Relaxed surfaces of AuGeTe (Pca21)

Miller indices refer to the conventional cell with roughly a = 6.5 Å, b = 6.5 Å, c = 6.5 Å. A slab's termination, or an adsorbate's site, needn't be the most stable one. Unless it was free, the lattice is the bulk crystal's, which may come from another functional.

A (010) slab (8 Au, 8 Ge and 8 Te atoms), relaxed in r2SCAN+rVV10:
24
Lattice="6.4947 0 0 0 6.4852 0 0 0 25.6908" pbc="T T F"
Te 5.529 0.794 7.141
Te 2.281 2.448 7.141
Au 6.323 3.322 8.148
Au 3.075 6.406 8.148
Ge 3.901 4.003 8.621
Ge 0.654 5.725 8.621
Ge 4.225 0.827 10.356
Ge 0.978 2.416 10.356
Au 0.115 0.068 11.045
Au 3.363 3.174 11.045
Te 5.897 3.965 11.953
Te 2.649 5.763 11.953
Te 5.897 0.722 13.738
Te 2.649 2.52 13.738
Au 0.115 3.311 14.646
Au 3.363 6.417 14.646
Ge 4.225 4.069 15.335
Ge 0.978 5.658 15.335
Ge 3.901 0.76 17.069
Ge 0.654 2.482 17.069
Au 6.323 0.079 17.543
Au 3.075 3.163 17.543
Te 5.529 4.037 18.549
Te 2.281 5.691 18.549

A (100) slab (8 Au, 8 Ge and 8 Te atoms), relaxed in r2SCAN+rVV10:
24
Lattice="6.4947 0 0 0 6.6023 0 0 0 25.5456" pbc="T T F"
Te 2.424 2.596 7.05
Ge 0.885 6.139 7.209
Au 3.107 5.243 7.98
Au 6.438 1.721 8.103
Ge 3.956 0.959 8.54
Te 5.695 4.373 8.503
Ge 0.921 0.555 10.295
Te 2.473 3.992 10.489
Au 3.267 1.338 11.086
Au 6.455 4.937 11.269
Te 5.836 2.171 11.826
Ge 4.041 5.616 11.913
Ge 0.794 5.616 13.633
Te 2.589 2.171 13.719
Au 3.208 4.937 14.277
Au 0.02 1.338 14.459
Te 5.72 3.992 15.056
Ge 4.169 0.555 15.251
Ge 0.708 0.959 17.006
Te 2.448 4.373 17.042
Au 3.191 1.721 17.442
Au 6.354 5.243 17.565
Ge 4.132 6.139 18.337
Te 5.671 2.596 18.496

A (001) slab (8 Au, 8 Ge and 8 Te atoms), relaxed in r2SCAN+rVV10 with the first 12 atoms held:
24
Lattice="6.4852 0 0 0 6.6023 0 0 0 25.5566" pbc="T T F"
Te 4.022 2.414 10.377
Te 0.779 4.188 10.377
Au 0.112 1.473 11.11
Au 3.354 5.129 11.11
Ge 2.48 0.807 11.932
Ge 5.722 5.795 11.932
Te 5.706 2.414 13.625
Te 2.464 4.188 13.625
Au 3.131 1.473 14.358
Au 6.373 5.129 14.358
Ge 0.763 0.807 15.179
Ge 4.006 5.795 15.179
Te 5.409 2.429 7.008
Te 2.167 4.174 7.008
Au 2.881 1.557 7.924
Au 6.123 5.046 7.924
Ge 0.505 0.811 8.48
Ge 3.748 5.791 8.48
Te 3.643 2.362 17.11
Te 0.401 4.24 17.11
Au 6.214 1.472 17.467
Au 2.971 5.13 17.467
Ge 1.957 0.673 18.399
Ge 5.2 5.929 18.399

A (201) slab (32 Au, 32 Ge and 32 Te atoms), relaxed in r2SCAN+rVV10 with the first 36 atoms held:
96
Lattice="13.2045 0 0 0 14.5183 0 0 0 25.8644" pbc="T T F"
Te 4.188 1.884 10.801
Te 10.79 1.884 10.801
Te 2.414 9.143 10.801
Te 9.017 9.143 10.801
Te 2.414 5.485 10.858
Te 9.017 5.485 10.858
Te 4.188 12.744 10.858
Te 10.79 12.744 10.858
Au 5.129 5.843 11.783
Au 11.731 5.843 11.783
Au 1.473 13.102 11.783
Au 8.076 13.102 11.783
Ge 0.807 6.187 12.932
Ge 7.41 6.187 12.932
Ge 5.795 13.446 12.932
Ge 12.397 13.446 12.932
Ge 0.807 2.515 13.017
Ge 7.41 2.515 13.017
Ge 5.795 9.774 13.017
Ge 12.397 9.774 13.017
Au 5.129 1.389 13.433
Au 11.731 1.389 13.433
Au 1.473 8.648 13.433
Au 8.076 8.648 13.433
Te 2.414 0.435 13.703
Te 9.017 0.435 13.703
Te 4.188 7.694 13.703
Te 10.79 7.694 13.703
Te 4.188 4.036 13.759
Te 10.79 4.036 13.759
Te 2.414 11.296 13.759
Te 9.017 11.296 13.759
Au 1.473 4.394 14.684
Au 8.076 4.394 14.684
Au 5.129 11.653 14.684
Au 11.731 11.653 14.684
Te 8.963 3.928 6.909
Te 10.844 11.187 6.909
Ge 7.053 5.835 7.161
Ge 12.754 13.094 7.161
Ge 0.504 5.522 7.398
Ge 6.098 12.781 7.398
Te 9.26 0.163 7.742
Te 3.96 7.187 7.744
Te 10.546 7.422 7.742
Te 2.643 14.446 7.744
Te 2.325 3.467 7.806
Te 4.277 10.726 7.806
Au 4.942 4.569 7.927
Au 1.661 11.828 7.927
Au 11.376 4.779 8.046
Au 8.431 12.038 8.046
Ge 6.854 2.679 8.053
Ge 12.953 9.938 8.053
Au 5.201 0.077 8.905
Au 11.794 0.086 8.911
Au 1.401 7.336 8.905
Au 8.013 7.345 8.911
Ge 0.936 0.38 9.807
Ge 7.547 0.362 9.827
Ge 5.667 7.639 9.807
Ge 12.26 7.621 9.827
Ge 12.403 3.939 10.145
Ge 7.404 11.198 10.145
Ge 5.819 3.977 10.26
Ge 0.783 11.236 10.26
Au 1.513 2.853 10.501
Au 5.089 10.112 10.501
Au 8.073 2.821 10.563
Au 11.734 10.08 10.563
Ge 5.899 4.881 15.778
Ge 0.703 12.141 15.778
Ge 5.801 0.703 15.903
Ge 12.37 4.585 15.854
Ge 0.802 7.962 15.903
Ge 7.437 11.845 15.854
Ge 12.113 0.801 15.954
Ge 7.694 8.06 15.954
Au 1.295 0.003 16.229
Au 5.307 7.262 16.229
Au 11.725 6.965 16.336
Au 8.081 14.224 16.336
Te 2.571 6.168 16.747
Te 4.032 13.428 16.747
Au 10.849 2.842 16.825
Te 9.175 5.928 16.815
Au 8.958 10.102 16.825
Te 10.632 13.187 16.815
Au 4.35 2.374 16.965
Te 1.729 2.617 16.982
Au 2.252 9.633 16.965
Te 4.873 9.876 16.982
Ge 6.403 3.438 17.827
Ge 0.199 10.697 17.827
Te 8.608 1.865 17.909
Te 11.198 9.124 17.909

A (101) slab (12 Au, 12 Ge and 12 Te atoms), relaxed in r2SCAN+rVV10 with the first 16 atoms held:
36
Lattice="6.6023 0 0 0 9.1781 0 0 0 27.9149" pbc="T T F"
Au 1.473 4.661 11.607
Ge 5.795 1.113 11.726
Te 4.188 8.102 11.719
Au 1.473 9.092 11.765
Ge 5.795 4.624 12.806
Te 2.414 2.322 12.911
Au 5.129 2.369 13.901
Te 2.414 5.81 14.014
Ge 0.807 8 14.021
Au 5.129 6.8 14.059
Ge 0.807 2.333 15.101
Te 4.188 0.031 15.206
Au 1.473 0.078 16.196
Te 4.188 3.519 16.308
Ge 5.795 5.709 16.315
Au 1.473 4.509 16.354
Te 4.465 3.202 7.023
Au 2.203 4.53 7.571
Ge 6.296 5.117 7.758
Te 2.682 7.176 8.225
Ge 5.885 0.118 8.318
Te 1.799 1.025 9.092
Au 5.271 6.928 9.374
Ge 0.691 3.476 9.51
Au 4.968 2.147 9.573
Ge 1.004 6.933 10.384
Te 4.123 4.571 10.662
Ge 5.774 9.17 17.473
Te 2.277 6.948 17.644
Ge 0.916 3.166 18.509
Au 5.082 6.876 18.469
Au 5.185 2.211 18.589
Te 2.586 1.108 18.845
Au 2.207 4.747 19.903
Ge 0.537 6.591 19.932
Te 4.861 4.571 20.159

A (012) slab (16 Au, 16 Ge and 16 Te atoms), relaxed in r2SCAN+rVV10 with the first 24 atoms held:
48
Lattice="6.4852 0 0 0 14.7153 0 0 0 28.7327" pbc="T T F"
Ge 4.006 0.551 12.148
Ge 5.722 7.908 12.148
Te 5.706 4.128 12.175
Te 4.022 11.485 12.175
Au 3.131 2.96 12.418
Au 0.112 10.318 12.418
Ge 0.763 2 12.861
Ge 2.48 9.357 12.861
Te 2.464 5.719 12.958
Te 0.779 13.077 12.958
Au 6.373 6.24 14.031
Au 3.354 13.598 14.031
Te 4.022 2.695 15.089
Ge 4.006 6.475 15.062
Te 5.706 10.052 15.089
Ge 5.722 13.833 15.062
Au 0.112 1.527 15.331
Au 3.131 8.884 15.331
Ge 2.48 0.567 15.775
Ge 0.763 7.924 15.775
Te 0.779 4.286 15.872
Te 2.464 11.644 15.872
Au 3.354 4.807 16.945
Au 6.373 12.165 16.945
Te 0.715 3.152 8.081
Te 4.253 6.534 8.802
Au 0.293 5.584 9.238
Au 2.981 2.409 9.459
Ge 5.461 2.317 9.938
Ge 2.586 4.823 9.938
Te 2.41 14.54 10.027
Te 0.915 8.047 10.073
Au 3.447 7.854 11.112
Au 6.394 0.3 11.183
Ge 5.69 4.99 17.971
Te 4.021 8.741 17.998
Ge 4.097 12.312 17.992
Au 3.287 0.017 18.156
Au 0.034 7.457 18.167
Te 5.913 0.966 18.259
Ge 2.432 6.634 18.528
Ge 1.058 13.605 18.651
Te 2.766 2.709 18.985
Au 0.191 3.276 19.668
Au 3.447 5.9 20.741
Ge 4.482 3.564 20.87
Te 5.922 7.04 20.917
Ge 1.143 4.995 21.265

A (120) slab (16 Au, 16 Ge and 16 Te atoms), relaxed in r2SCAN+rVV10 with the first 24 atoms held:
48
Lattice="6.4947 0 0 0 14.5541 0 0 0 28.8599" pbc="T T F"
Te 5.732 14.048 12.14
Ge 4.039 3.098 12.172
Ge 4.039 6.721 12.203
Te 5.732 10.353 12.25
Au 6.465 2.216 12.47
Au 3.218 9.133 12.684
Te 2.485 0.995 12.904
Ge 0.792 4.628 12.95
Ge 0.792 8.25 12.982
Te 2.485 11.855 13.014
Au 3.218 4.906 13.839
Au 6.465 12.222 14.256
Te 5.732 5.273 15.082
Ge 4.039 8.878 15.114
Ge 4.039 12.5 15.145
Te 5.732 1.579 15.192
Au 6.465 7.995 15.412
Au 3.218 0.358 15.626
Te 2.485 6.775 15.846
Ge 0.792 10.407 15.892
Ge 0.792 14.03 15.924
Te 2.485 3.08 15.956
Au 3.218 10.686 16.781
Au 6.465 3.447 17.198
Te 2.234 1.722 7.428
Au 6.376 1.057 8.631
Te 5.651 4.826 9.22
Ge 3.944 1.027 9.299
Au 3.222 3.55 9.847
Ge 0.861 13.621 9.922
Ge 0.771 2.913 10.132
Te 2.447 6.296 10.074
Au 3.159 13.804 10.92
Au 6.454 6.442 11.352
Te 5.653 10.904 18.04
Ge 3.917 14.342 18.047
Ge 4.13 3.331 18.062
Te 5.588 7.447 18.201
Au 6.339 13.564 18.234
Au 3.139 6.171 18.376
Ge 0.727 5.403 18.741
Ge 0.656 1.374 18.843
Te 2.299 12.408 18.871
Au 3.089 1.559 19.678
Ge 4.028 4.777 20.187
Au 6.351 4.098 20.697
Te 5.565 1.429 20.991
Te 2.266 3.417 21.6

A (122) slab (20 Au, 20 Ge and 20 Te atoms), relaxed in r2SCAN+rVV10 with the first 22 atoms held:
60
Lattice="9.2612 0 0 -4.5545 13.772 0 0 0 25.0799" pbc="T T F"
Ge 0.172 1.158 10.873
Ge 3.728 11.495 10.897
Au -1.054 7.391 10.98
Au 3.829 7.264 11.29
Te -2.146 13.484 11.409
Te 3.673 3.184 11.49
Te 0.131 5.011 11.976
Te 1.395 8.483 12.057
Au -3.331 11.012 12.146
Au 1.552 11.306 12.305
Ge 6.005 0.118 12.5
Ge 7.156 3.553 12.477
Ge 3.728 5.388 13.077
Ge 4.879 8.822 13.054
Au 8.207 1.283 13.161
Au 3.829 1.156 13.47
Te -2.146 7.376 13.589
Te -0.882 10.848 13.671
Te 1.395 2.376 14.237
Te 4.837 12.676 14.156
Au 5.93 4.905 14.326
Au 1.552 5.199 14.485
Te -0.17 1.709 7.18
Te 6.217 7.067 7.512
Te 4.389 3.672 7.707
Ge -3.186 12.205 8.065
Au -3.149 9.731 8.181
Ge 2.359 1.878 8.38
Ge -0.656 6.528 8.548
Te 2.636 5.707 8.758
Au 1.088 8.268 8.808
Au -1.109 13.412 8.849
Ge -0.857 3.864 8.893
Au 4.036 13.358 9.081
Te 3.546 9.304 9.264
Te 0.192 11.033 9.483
Te 5.994 0.685 9.753
Au 1.309 3.409 10.144
Au 6.1 3.554 10.06
Ge 5.974 6.236 10.133
Ge -1.967 9.73 10.353
Ge 2.771 11.094 14.52
Ge 1.464 7.763 14.671
Ge 5.029 2.594 15.245
Au 3.724 8.901 15.331
Ge -0.73 13.051 15.273
Au -0.766 8.837 15.622
Te -0.931 4.978 16.024
Te 6.998 0.978 16.118
Au 1.387 12.15 16.302
Te 4.84 6.551 16.377
Au -2.87 12.528 16.499
Ge 1.583 1.194 16.827
Ge 2.592 5.271 16.827
Ge 1.443 9.503 16.849
Te -3.215 9.924 16.819
Au 3.348 2.886 17.047
Au -0.368 2.633 17.095
Ge -1.092 7.218 17.614
Te 1.533 7.153 18.43

A (302) slab (24 Au, 24 Ge and 24 Te atoms), relaxed in r2SCAN+rVV10 with the first 27 atoms held:
72
Lattice="6.6023 0 0 0 23.4063 0 0 0 26.0435" pbc="T T F"
Au 1.473 1.726 11.002
Ge 5.795 6.549 11.1
Te 4.188 0.746 11.151
Ge 0.807 10.098 11.629
Te 2.414 4.313 11.654
Au 1.473 20.756 11.716
Au 5.129 8.929 11.902
Ge 0.807 13.752 11.999
Te 2.414 7.949 12.051
Ge 5.795 17.301 12.528
Au 5.129 4.553 12.615
Te 4.188 11.516 12.553
Au 1.473 16.132 12.801
Ge 5.795 20.955 12.899
Te 4.188 15.153 12.951
Ge 0.807 1.098 13.428
Au 1.473 11.756 13.515
Te 2.414 18.719 13.453
Au 5.129 23.336 13.701
Ge 0.807 4.752 13.799
Te 2.414 22.356 13.85
Ge 5.795 8.301 14.328
Te 4.188 2.516 14.353
Au 5.129 18.959 14.415
Au 1.473 7.132 14.601
Ge 5.795 11.955 14.699
Te 4.188 6.152 14.75
Te 4.441 18.402 7.514
Ge 5.853 1.453 7.776
Au 2.214 19.874 7.795
Ge 6.286 20.426 7.88
Te 2.68 22.559 7.89
Ge 0.438 4.905 8.077
Te 1.817 2.513 8.258
Au 4.831 3.621 8.625
Ge 0.767 8.656 8.559
Te 4.07 6.231 8.858
Ge 6.126 12.078 8.954
Au 5.285 22.589 9.039
Te 4.802 9.7 9.134
Ge 5.853 15.689 9.338
Au 1.773 10.832 9.422
Te 2.556 13.441 9.766
Au 1.428 6.418 9.924
Ge 0.716 19.176 9.905
Te 1.778 16.703 9.995
Ge 1.013 22.76 10.056
Au 4.984 17.929 10.223
Ge 5.793 2.862 10.835
Au 5.166 13.593 10.848
Te 4.12 20.513 10.807
Ge 0.975 15.275 15.204
Au 1.504 2.727 15.393
Te 2.3 9.784 15.364
Au 5.244 14.317 15.432
Ge 0.776 19.165 15.636
Te 2.618 13.364 15.952
Ge 5.64 22.528 16.122
Au 5.129 9.933 16.175
Au 2.168 17.212 16.306
Au 1.364 21.522 16.314
Te 4.805 16.869 16.444
Ge 5.845 2.997 16.558
Te 4.031 20.472 16.7
Ge 0.999 6.259 16.992
Au 4.441 1.056 17.241
Au 5.262 5.38 17.221
Te 1.835 0.628 17.402
Te 2.652 4.275 17.681
Ge 0.557 9.933 17.688
Au 2.262 8.13 18.002
Te 4.916 7.996 18.298

A (011) slab (12 Au, 12 Ge and 12 Te atoms), relaxed in r2SCAN+rVV10 with the first 18 atoms held:
36
Lattice="6.4852 0 0 0 9.2612 0 0 0 29.2211" pbc="T T F"
Ge 4.006 6.005 11.68
Te 0.779 3.673 11.76
Au 3.131 8.207 12.694
Te 5.706 0.131 12.831
Ge 0.763 7.156 12.813
Au 3.354 3.829 12.942
Ge 5.722 3.728 13.995
Te 2.464 1.395 14.075
Au 0.112 5.93 15.009
Ge 2.48 4.879 15.128
Te 4.022 7.115 15.146
Au 6.373 1.552 15.257
Ge 4.006 1.451 16.31
Te 0.779 8.379 16.39
Au 3.131 3.653 17.324
Ge 0.763 2.602 17.443
Te 5.706 4.837 17.461
Au 3.354 8.536 17.572
Te 0.815 0.301 8.055
Au 3.131 8.339 8.864
Te 2.415 5.765 9.421
Ge 5.542 8.157 9.484
Te 4.107 2.652 10.367
Au 0.052 1.24 10.542
Au 6.41 6.096 10.644
Ge 2.53 0.558 10.775
Ge 5.682 8.408 18.62
Te 2.64 6.049 18.809
Au 0.017 1.415 19.589
Ge 2.429 0.511 19.695
Au 0.089 6.243 19.734
Te 4.023 2.697 19.881
Ge 4.358 5.982 20.926
Au 3.382 8.299 21.541
Ge 1.073 7.29 21.811
Te 5.869 0.101 22.039

A (212) slab (20 Au, 20 Ge and 20 Te atoms), relaxed in r2SCAN+rVV10 with the first 22 atoms held:
60
Lattice="9.1781 0 0 4.5958 13.9792 0 0 0 24.9475" pbc="T T F"
Au 2.391 4.072 10.497
Te 6.869 8.121 10.689
Ge 8.078 11.704 10.68
Ge 10.37 6.239 11.21
Te 9.161 2.807 11.271
Au 13.709 13.897 11.315
Au 9.278 13.845 11.465
Te 3.381 7.76 11.73
Ge 4.568 11.349 11.7
Ge 6.859 5.885 12.23
Te 5.672 2.445 12.313
Au 6.822 10.361 12.515
Au 11.569 10.309 12.665
Ge 3.483 3.961 12.847
Te 2.274 0.379 12.856
Te 9.161 9.044 13.439
Ge 10.37 12.476 13.377
Au 9.113 6.154 13.483
Au 4.682 6.103 13.632
Te 7.964 0.017 13.898
Ge 9.15 3.606 13.867
Ge 6.859 12.121 14.397
Te 8.241 9.491 7.179
Ge 9.169 11.982 7.283
Te 10.662 4.566 7.893
Au 8.798 1.068 7.992
Ge 11.36 7.215 7.966
Te 6.508 2.299 8.314
Au 6.928 11.6 8.434
Au 11.395 11.938 8.407
Ge 8.181 5.626 8.491
Te 4.493 10.491 8.952
Ge 5.923 13.794 9.106
Au 4.424 7.602 9.217
Au 9.303 7.757 9.393
Te 3.359 1.425 9.477
Ge 4.566 5.121 9.487
Ge 11.427 13.964 9.865
Te 10.273 10.234 10.236
Au 6.873 4.199 10.359
Te 5.617 8.626 14.56
Au 2.253 2.534 14.702
Au 6.931 2.392 14.77
Ge 3.521 10.265 14.939
Te 2.131 6.462 15.059
Ge 5.923 4.626 15.418
Au 9.157 12.549 15.642
Au 4.712 12.294 15.799
Te 4.49 1.317 15.918
Ge 9.397 10.09 15.943
Ge 2.531 4.266 16.605
Au 11.48 9.028 16.72
Au 8.144 8.19 16.848
Te 1.072 0.719 16.86
Te 7.663 5.625 17.145
Ge 6.03 9.605 17.108
Ge 7.693 1.613 17.193
Au 4.584 5.587 17.234
Te 11.573 12.925 17.295
Te 4.149 8.009 18.363
